Relaxed crystal structures

ErTaSi (P4/nmm), relaxed in PBEsol:
{"group": "P4/nmm", "origin": 2, "cell": {"a": 3.945, "c": 7.59}, "sites": [["Er", "2c", 0.25, 0.25, 0.3531], ["Ta", "2a", 0.75, 0.25, 0], ["Si", "2c", 0.25, 0.25, 0.7563]]}
